Relaxed structures from a DFT study of interstitial H near the interface of SiO2 on the polar faces of Al0.25Ga0.75N

They can include metastable forms and reference structures, such as a clean host or a free molecule. Learned potentials proposed many of the starting structures, and made any amorphous part.

A periodic cell (Al20Ga59H7N75O73Si33, charge -1), relaxed in HSE06:
267
Lattice="11.4786 0 0 -0.4415 11.4701 0 0.8757 -0.6175 24.9292" pbc="T T T"
N 8.5 7.191 0.473
N 2.311 8.836 0.462
N 4.634 11.057 0.61
N 9.419 4.146 0.654
N 6.242 4.9 0.72
N 3.277 5.706 0.685
N 0.158 6.443 0.711
N 5.427 7.935 0.672
N 7.796 10.353 0.831
N 1.894 0.41 0.89
N 10.38 1.138 0.933
N 7.222 1.923 0.889
N 1.042 3.387 0.858
N 10.764 9.564 0.859
N 4.155 2.695 0.979
Ga 8.043 5.403 1.222
Ga 3.763 0.848 1.342
Ga 11.157 4.693 1.343
Al 5 6.169 1.348
Ga 1.921 7.026 1.274
Ga 10.287 7.71 1.26
Ga 7.224 8.538 1.288
Ga 4.115 9.286 1.26
Al 1.064 10.058 1.305
Ga 6.801 0.101 1.371
Ga 9.017 2.399 1.413
Ga 2.797 3.97 1.431
Al 9.495 10.86 1.444
Al 0.6 1.652 1.474
Ga 5.923 3.209 1.547
N 8.095 5.405 3.167
N 4.91 6.191 3.2
N 10.248 7.715 3.231
N 7.183 8.567 3.197
N 1.115 9.977 3.218
N 6.776 0.119 3.317
N 3.744 0.856 3.309
N 0.633 1.638 3.334
N 11.184 4.684 3.287
N 1.95 7.012 3.259
N 4.142 9.196 3.252
N 9.46 10.803 3.315
N 8.985 2.397 3.355
N 2.8 3.984 3.365
N 5.927 3.272 3.451
Ga 1.964 0.325 3.882
Ga 10.33 1.122 3.933
Ga 1.035 3.433 3.948
Ga 9.401 4.206 3.909
Al 3.241 5.744 3.893
Ga 0.143 6.487 3.874
Ga 8.412 7.197 3.91
Al 5.531 7.872 3.916
Al 2.409 8.747 3.887
Ga 10.778 9.485 3.862
Ga 7.665 10.297 3.903
Ga 4.588 10.995 3.924
Ga 7.203 1.911 3.976
Ga 4.149 2.676 3.954
Al 6.349 5.13 3.965
H 6.711 6.72 4.546
N 1.936 0.34 5.831
N 3.233 5.755 5.811
N 5.38 8.053 5.845
N 2.395 8.74 5.823
N 10.774 9.516 5.816
N 10.316 1.113 5.871
N 7.192 1.832 5.916
N 4.107 2.646 5.899
N 0.993 3.444 5.883
N 9.437 4.217 5.868
N 6.31 4.926 5.885
N 0.19 6.45 5.857
N 8.554 7.254 5.886
N 7.621 10.304 5.872
N 4.593 11.014 5.899
Al 11.178 4.698 6.446
Al 1.931 6.979 6.418
Ga 1.051 10.031 6.444
Ga 9.424 10.778 6.439
Al 6.766 0.081 6.478
Ga 3.696 0.844 6.474
Ga 0.613 1.624 6.464
Ga 8.978 2.403 6.45
Ga 5.891 3.168 6.506
Ga 2.782 3.962 6.45
Ga 8.069 5.469 6.515
Ga 5.019 6.248 6.506
Ga 10.313 7.745 6.461
Ga 7.169 8.495 6.494
Al 4.126 9.268 6.465
N 11.179 4.665 8.337
N 1.93 6.958 8.333
N 6.758 0.104 8.382
N 3.666 0.884 8.441
N 0.643 1.578 8.413
N 8.974 2.385 8.376
N 2.808 3.918 8.395
N 10.28 7.77 8.416
N 4.167 9.238 8.385
N 1.059 10.092 8.42
N 9.432 10.767 8.383
N 5.86 3.214 8.47
N 8.035 5.441 8.481
N 5.057 6.244 8.515
N 7.132 8.48 8.473
Al 4.111 2.675 8.943
Ga 0.115 6.459 8.93
Ga 2.375 8.761 8.909
Al 1.946 0.367 9.025
Ga 10.303 1.102 8.959
Ga 7.207 1.904 9.02
Ga 1.03 3.391 9.025
Ga 9.411 4.165 9.013
Ga 3.278 5.681 9.029
Ga 7.652 10.278 8.994
Ga 4.559 11.041 9.018
Al 6.318 4.947 9.133
Ga 8.512 7.237 9.098
Al 5.419 8.007 9.146
Ga 10.769 9.535 9.058
N 4.077 2.719 10.787
N 10.294 1.116 10.868
N 9.431 4.103 10.929
N 0.151 6.482 10.858
N 2.35 8.687 10.852
N 7.685 10.291 10.918
N 1.974 0.38 10.982
N 7.254 1.91 10.973
N 0.988 3.306 10.976
N 3.2 5.719 11.021
N 8.531 7.24 11.046
N 4.527 11.02 11.015
N 6.312 4.928 11.104
N 5.339 8.078 11.148
N 10.812 9.575 11.064
Al 1.871 6.949 11.156
Ga 3.78 0.982 11.448
Ga 6.787 0.113 11.518
Al 0.54 1.539 11.54
Al 9.019 2.367 11.543
Ga 11.195 4.67 11.512
Ga 1.155 10.043 11.521
Ga 9.424 10.831 11.515
Ga 5.82 3.078 11.576
Ga 2.74 3.888 11.651
Ga 8.159 5.404 11.66
Ga 10.327 7.733 11.726
Ga 7.215 8.54 11.678
Al 3.937 9.329 11.657
Ga 4.971 6.216 11.795
O 5.11 2.022 13.047
O 2.73 9.702 13.117
O 11.715 0.955 13.16
O 9.317 2.139 13.237
H 2.785 3.776 13.176
H 10.55 7.85 13.244
O 6.936 -0.074 13.288
O 11.385 5.142 13.251
O 8.699 5.259 13.38
O 7.534 8.922 13.447
O 4.979 6.067 13.629
O 9.085 11.048 13.727
Si 10.301 1.086 13.939
Si 7.506 10.413 14.029
Si 10.088 5.24 14.184
Si 5.232 2.288 14.651
O 3.293 7.7 14.712
Si 3.028 9.279 14.699
O 6.396 3.434 14.806
Si 4.158 6.354 14.981
O 4.398 10.064 14.957
O 3.755 2.711 15.164
O 10.182 4.01 15.225
O 3.018 5.221 15.247
O 10.101 6.552 15.173
O 10.643 1.464 15.472
O 5.644 1.032 15.568
O 6.94 10.482 15.556
O 1.177 3.229 15.688
Si 2.709 3.744 15.827
O 1.881 9.563 15.808
O 7.77 5.586 15.915
Si 5.402 10.934 15.868
Si 11.088 2.951 16
Si 7.146 4.073 16.095
O 5.076 6.549 16.346
Si 8.964 6.667 16.295
O 8.651 8.261 16.532
O 8.168 3.008 16.749
O 10.924 9.662 16.655
O 5.966 4.255 17.194
Si 0.976 9.402 17.158
O 2.988 3.792 17.397
Si 9.479 9.394 17.361
O 4.943 10.594 17.371
O 10.652 3.047 17.57
O 8.611 10.739 17.645
Si 5.614 5.754 17.686
O 9.487 6.178 17.747
O 1.088 7.947 17.911
Si 9.102 2.963 18.082
O 1.447 10.548 18.223
O 6.941 6.276 18.508
O 4.406 5.633 18.741
Si 3.144 4.613 18.755
Si 5.399 -0.442 18.926
O 8.911 1.588 18.881
Si 8.455 5.778 18.93
O 9.886 8.916 18.854
Si 8.49 0.042 18.978
O 1.844 5.552 18.967
O 4.507 0.903 19.12
O 8.617 4.167 19.069
O 6.92 -0.048 19.209
Si 1.399 7.076 19.273
Si 1.702 -0.368 19.749
O 3.4 3.435 19.815
O 4.465 9.742 19.798
O 2.117 1.179 19.954
O 2.629 7.821 20.001
Si 3.598 1.857 20.084
Si 9.976 9.846 20.188
O 11.206 10.879 20.161
O 8.932 6.503 20.283
O 11.596 6.895 20.267
O 8.682 10.787 20.279
Si 3.284 9.111 20.723
O 2.153 10.263 20.794
Si 10.209 7.132 21.059
O 10.081 8.725 21.319
O 4.341 1.885 21.508
O 5.783 -0.254 22.116
O 3.642 8.659 22.24
Si 5.247 1.162 22.613
O 10.106 6.479 22.562
O 5.366 4.214 23.199
O 6.152 8.646 23.153
O 10.248 1.925 23.338
O 11.478 4.306 23.26
O 2.762 4.722 23.297
O 1.573 7.321 23.262
O 6.436 1.951 23.374
O 8.786 4.082 23.36
O 7.415 6.279 23.384
O 1.572 0.874 23.523
O 4.686 6.621 23.534
O 8.21 -0.546 23.562
Si 2.721 8.38 23.572
O 8.743 8.36 23.558
Ga 6.029 10.376 23.554
O 10.348 10.368 23.609
Ga 7.022 3.725 23.727
Ga 1.203 5.576 23.69
Si 8.964 6.777 23.678
O 2.042 9.87 23.685
O 4.138 0.671 23.759
Si 10.224 3.463 23.773
Si 4.208 5.083 23.822
Si 6.158 7.246 23.835
Ga 11.301 0.603 23.889
Si 8.877 9.885 24.001
Si 2.737 -0.054 24.066
H 8.046 1.283 24.796
H 1.943 2.739 24.765
H 11.591 9.037 24.769
H 5.142 2.109 24.898

A periodic cell (Al20Ga59H7N75O73Si33, charge -1), relaxed in HSE06:
267
Lattice="11.4786 0 0 -0.4415 11.4701 0 0.8757 -0.6175 24.9292" pbc="T T T"
N 2.289 8.839 0.423
N 8.491 7.17 0.49
N 4.61 11.061 0.566
N 9.399 4.15 0.698
N 6.24 4.888 0.748
N 3.286 5.731 0.73
N 0.164 6.445 0.723
N 5.434 7.917 0.656
N 1.867 0.413 0.846
N 10.717 9.554 0.807
N 7.76 10.324 0.845
N 10.37 1.13 0.943
N 7.212 1.891 0.882
N 4.125 2.72 0.926
N 1.027 3.384 0.869
Ga 10.287 7.708 1.238
Ga 4.095 9.284 1.187
Al 1.015 10.06 1.244
Ga 3.735 0.867 1.283
Ga 8.025 5.402 1.259
Ga 1.92 7.056 1.305
Ga 7.212 8.507 1.304
Ga 6.759 0.074 1.381
Ga 9.002 2.383 1.42
Ga 2.779 3.984 1.437
Ga 11.153 4.695 1.356
Al 5.017 6.172 1.375
Al 9.468 10.849 1.439
Al 0.596 1.64 1.49
Ga 5.898 3.166 1.504
N 4.157 9.162 3.129
N 1.002 9.962 3.122
N 3.727 0.929 3.224
N 8.028 5.44 3.244
N 10.257 7.703 3.212
N 6.717 0.072 3.322
N 0.635 1.622 3.346
N 11.166 4.693 3.298
N 5.005 6.202 3.275
N 1.974 7.067 3.283
N 7.163 8.471 3.25
N 9.406 10.792 3.309
N 8.96 2.396 3.359
N 5.907 3.208 3.413
N 2.792 4.025 3.366
Al 5.423 7.975 3.838
Ga 10.751 9.494 3.836
Ga 2.008 0.248 3.893
Ga 10.325 1.114 3.922
Ga 4.109 2.674 3.929
Ga 1.025 3.422 3.945
Ga 9.385 4.203 3.922
Al 6.313 4.969 3.919
Al 3.246 5.78 3.911
Ga 0.179 6.496 3.874
Ga 8.505 7.212 3.888
Al 2.409 8.905 3.917
Ga 7.619 10.274 3.908
Ga 4.445 10.98 3.937
Ga 7.184 1.85 3.965
H 2.804 10.471 4.545
N 6.31 4.968 5.818
N 3.221 5.742 5.821
N 8.505 7.24 5.844
N 5.398 8.022 5.764
N 10.761 9.507 5.798
N 1.895 0.362 5.865
N 10.294 1.112 5.861
N 7.178 1.84 5.905
N 4.1 2.641 5.88
N 0.979 3.448 5.88
N 9.424 4.211 5.872
N 0.166 6.44 5.857
N 2.377 8.677 5.887
N 7.612 10.302 5.871
N 4.621 11.012 5.936
Ga 8.962 2.396 6.444
Ga 2.77 3.946 6.445
Al 11.164 4.692 6.444
Al 1.907 6.95 6.439
Ga 10.288 7.738 6.437
Al 4.12 9.251 6.443
Ga 1.053 10.021 6.434
Ga 9.418 10.775 6.423
Al 6.765 0.087 6.483
Ga 3.686 0.825 6.464
Ga 0.586 1.631 6.461
Ga 5.878 3.18 6.478
Ga 8.063 5.459 6.507
Ga 4.995 6.247 6.489
Ga 7.154 8.504 6.478
N 11.161 4.658 8.334
N 6.755 0.105 8.384
N 3.655 0.877 8.44
N 0.615 1.584 8.412
N 8.957 2.383 8.369
N 5.847 3.221 8.442
N 2.796 3.905 8.39
N 1.911 6.932 8.356
N 10.251 7.755 8.389
N 4.167 9.215 8.366
N 1.038 10.077 8.418
N 9.414 10.764 8.366
N 8.017 5.434 8.465
N 5.047 6.236 8.495
N 7.115 8.472 8.452
Al 4.103 2.668 8.935
Ga 0.089 6.451 8.927
Ga 2.368 8.747 8.883
Al 1.92 0.364 8.985
Ga 10.282 1.097 8.953
Ga 7.192 1.905 9.014
Ga 1.015 3.388 9.023
Ga 9.396 4.158 9.01
Ga 3.27 5.664 9.029
Ga 10.737 9.523 9.028
Ga 7.639 10.273 8.985
Ga 4.554 11.024 8.992
Al 6.305 4.942 9.131
Ga 8.49 7.229 9.089
Al 5.408 7.996 9.144
N 4.071 2.705 10.785
N 2.336 8.687 10.839
N 1.939 0.37 10.944
N 10.274 1.109 10.861
N 9.418 4.099 10.926
N 0.13 6.482 10.852
N 7.665 10.283 10.905
N 7.242 1.906 10.962
N 0.978 3.306 10.972
N 3.191 5.711 11.021
N 8.511 7.229 11.034
N 10.768 9.56 11.029
N 4.512 11.003 10.994
N 6.3 4.921 11.099
Al 1.857 6.943 11.132
N 5.329 8.066 11.136
Ga 3.744 0.95 11.365
Ga 1.102 10.03 11.411
Ga 6.767 0.109 11.506
Al 0.521 1.54 11.521
Al 9.003 2.362 11.538
Ga 11.183 4.668 11.511
Ga 9.399 10.828 11.51
Ga 5.813 3.071 11.588
Ga 2.732 3.878 11.655
Ga 8.148 5.398 11.665
Ga 10.303 7.725 11.719
Ga 7.2 8.534 11.67
Al 3.927 9.315 11.67
Ga 4.962 6.211 11.796
O 11.716 0.968 13.145
O 5.171 2.066 13.07
O 2.831 9.626 13.143
O 9.31 2.142 13.232
H 2.788 3.758 13.178
O 11.389 5.146 13.246
H 10.519 7.855 13.235
O 6.927 -0.098 13.274
O 8.708 5.269 13.383
O 7.547 8.912 13.434
O 4.991 6.09 13.63
O 9.09 11.05 13.689
Si 10.304 1.091 13.924
Si 7.515 10.406 14.011
Si 10.099 5.242 14.188
Si 5.277 2.302 14.67
Si 3.082 9.265 14.735
O 3.337 7.69 14.836
O 6.424 3.46 14.852
Si 4.199 6.336 15.008
O 4.432 10.072 15.019
O 3.789 2.69 15.184
O 10.208 4.006 15.223
O 3.057 5.198 15.243
O 10.121 6.55 15.183
O 10.653 1.46 15.458
O 6.99 10.489 15.548
O 5.707 1.044 15.579
O 1.206 3.213 15.681
Si 2.739 3.727 15.83
O 1.894 9.576 15.804
Si 5.458 10.948 15.89
Si 11.115 2.941 15.992
O 7.814 5.569 15.957
Si 7.189 4.058 16.145
Si 8.999 6.662 16.32
O 5.139 6.49 16.36
O 8.674 8.255 16.555
O 10.932 9.676 16.671
O 8.217 2.982 16.773
Si 0.993 9.416 17.154
O 6.03 4.222 17.268
O 3.013 3.793 17.401
Si 9.493 9.394 17.384
O 5.039 10.617 17.404
O 10.7 3.035 17.567
Si 5.661 5.728 17.722
O 8.609 10.727 17.682
O 9.534 6.184 17.772
O 1.101 7.962 17.915
Si 9.158 2.95 18.1
O 1.466 10.562 18.22
O 6.984 6.265 18.544
Si 3.164 4.62 18.756
O 4.436 5.629 18.759
O 8.981 1.58 18.913
O 9.909 8.911 18.875
Si 5.443 -0.421 18.955
Si 8.521 0.046 19.02
O 1.868 5.566 18.954
Si 8.503 5.771 18.952
O 4.522 0.908 19.123
O 8.678 4.159 19.082
O 6.952 0 19.278
Si 1.424 7.087 19.27
Si 1.724 -0.361 19.748
O 3.403 3.444 19.821
O 4.503 9.749 19.807
O 2.133 1.187 19.957
O 2.66 7.832 19.989
Si 3.612 1.867 20.082
Si 10.007 9.838 20.209
O 11.233 10.875 20.172
O 8.974 6.492 20.309
O 11.634 6.895 20.281
O 8.711 10.775 20.314
Si 3.312 9.118 20.718
O 2.185 10.273 20.786
Si 10.25 7.125 21.082
O 10.121 8.718 21.343
O 4.369 1.907 21.498
O 5.783 -0.257 22.101
O 3.649 8.66 22.24
Si 5.255 1.162 22.603
O 10.138 6.467 22.585
O 6.167 8.628 23.141
O 1.566 7.307 23.23
O 5.355 4.184 23.259
O 11.488 4.283 23.308
O 2.767 4.707 23.349
O 6.456 1.941 23.361
O 10.214 1.924 23.389
O 8.791 4.102 23.39
O 7.424 6.255 23.367
O 1.542 0.874 23.48
O 4.699 6.604 23.525
Ga 6.02 10.362 23.533
O 8.202 -0.569 23.557
O 8.753 8.331 23.57
Si 2.699 8.38 23.55
O 10.325 10.361 23.631
O 4.118 0.67 23.724
Ga 7.029 3.716 23.737
Ga 1.208 5.573 23.706
Si 8.971 6.745 23.683
O 2.01 9.868 23.652
Si 10.217 3.463 23.814
Si 6.171 7.226 23.82
Ga 11.285 0.596 23.899
Si 4.212 5.083 23.863
Si 2.711 -0.05 24.027
Si 8.857 9.859 24.011
H 11.506 9.028 24.72
H 8.05 1.235 24.788
H 5.092 2.175 24.847
H 1.928 2.74 24.775
